Relaxed surfaces of Ir2Si (P2/m)

Miller indices refer to the conventional cell with roughly a = 4.5 Å, b = 2.8 Å, c = 6.3 Å, beta = 98.6°. A slab's termination, or an adsorbate's site, needn't be the most stable one. Unless it was free, the lattice is the bulk crystal's, which may come from another functional.

A (20-1) slab (20 Ir and 10 Si atoms), relaxed in r2SCAN with the first 6 atoms held:
30
Lattice="2.8066 0 0 0 12.9217 0 0 0 23.7182" pbc="T T F"
Si 1.403 0.819 11.628
Ir 0 7.64 11.636
Ir 1.403 5.187 11.859
Ir 0 11.647 11.859
Ir 0 2.733 12.082
Si 1.403 9.554 12.09
Si 1.403 1.929 7.329
Ir 1.403 6.309 7.381
Ir 0 8.703 7.353
Si 1.403 10.739 7.422
Ir 0 12.821 7.352
Ir 0 3.878 7.859
Si 1.403 7.865 9.254
Ir 0 1.574 9.519
Ir 1.403 12.044 9.529
Ir 0 5.866 9.642
Si 1.403 3.59 9.922
Ir 0 9.776 9.951
Ir 0 0.597 13.767
Si 1.403 6.783 13.796
Ir 0 4.507 14.076
Ir 0 8.799 14.2
Ir 1.403 11.251 14.189
Si 1.403 2.508 14.465
Ir 0 6.495 15.859
Ir 1.403 4.064 16.338
Si 1.403 12.556 16.296
Ir 0 1.67 16.365
Si 1.403 8.444 16.389
Ir 0 10.474 16.366

A (10-1) slab (32 Ir and 16 Si atoms), relaxed in r2SCAN with the first 22 atoms held:
48
Lattice="2.8066 0 0 0 14.8825 0 0 0 29.8367" pbc="T T F"
Ir 0 1.129 11.563
Ir 0 8.57 11.563
Si 1.403 2.819 12.571
Si 1.403 10.26 12.571
Ir 0 4.884 12.979
Ir 0 12.326 12.979
Si 1.403 6.95 13.386
Si 1.403 14.392 13.386
Ir 0 1.199 14.394
Ir 0 8.64 14.394
Ir 1.403 3.606 14.918
Ir 1.403 11.047 14.918
Ir 0 6.014 15.442
Ir 0 13.455 15.442
Si 1.403 0.262 16.45
Si 1.403 7.703 16.45
Ir 0 2.328 16.858
Ir 0 9.769 16.858
Si 1.403 4.394 17.266
Si 1.403 11.835 17.266
Ir 0 6.083 18.273
Ir 0 13.524 18.273
Ir 1.403 1.38 7.643
Ir 0 3.67 7.889
Ir 0 10.61 7.906
Si 1.403 5.529 8.414
Si 1.403 12.442 8.488
Ir 0 14.318 8.854
Ir 0 7.411 9.062
Si 1.403 9.408 9.481
Si 1.403 2.018 9.753
Ir 0 3.768 10.61
Ir 0 11.189 10.61
Ir 1.403 6.143 11.021
Ir 1.403 13.584 11.055
Ir 1.403 1.07 18.782
Ir 1.403 8.51 18.816
Ir 0 3.465 19.227
Ir 0 10.886 19.227
Si 1.403 12.635 20.084
Si 1.403 5.245 20.355
Ir 0 7.243 20.775
Ir 0 0.335 20.983
Si 1.403 2.212 21.349
Si 1.403 9.124 21.422
Ir 0 4.043 21.931
Ir 0 10.984 21.948
Ir 1.403 13.274 22.193

A (100) slab (24 Ir and 12 Si atoms), relaxed in r2SCAN with the first 14 atoms held:
36
Lattice="2.8066 0 0 0 12.4749 0 0 0 28.2034" pbc="T T F"
Ir 0 0.41 11.788
Ir 0 6.648 11.788
Si 1.403 4.777 12.753
Si 1.403 11.014 12.753
Ir 0 2.827 13.015
Ir 0 9.064 13.015
Ir 1.403 0.616 14.102
Ir 1.403 6.853 14.102
Ir 0 4.642 15.189
Ir 0 10.879 15.189
Si 1.403 2.692 15.45
Si 1.403 8.929 15.45
Ir 0 0.821 16.416
Ir 0 7.058 16.416
Ir 0 11.992 7.302
Si 1.403 10.292 8.133
Si 1.403 4.09 8.334
Ir 0 2.204 8.519
Ir 0 8.388 8.833
Ir 1.403 6.145 9.308
Ir 1.403 0.056 9.467
Ir 0 4.201 10.632
Si 1.403 2.198 10.719
Ir 0 10.496 10.666
Si 1.403 8.497 10.879
Si 1.403 11.446 17.325
Si 1.403 5.27 17.485
Ir 0 9.448 17.537
Ir 0 3.267 17.571
Ir 1.403 7.412 18.736
Ir 1.403 1.324 18.896
Ir 0 11.556 19.37
Ir 0 5.265 19.685
Si 1.403 3.379 19.869
Si 1.403 9.651 20.07
Ir 0 7.951 20.901
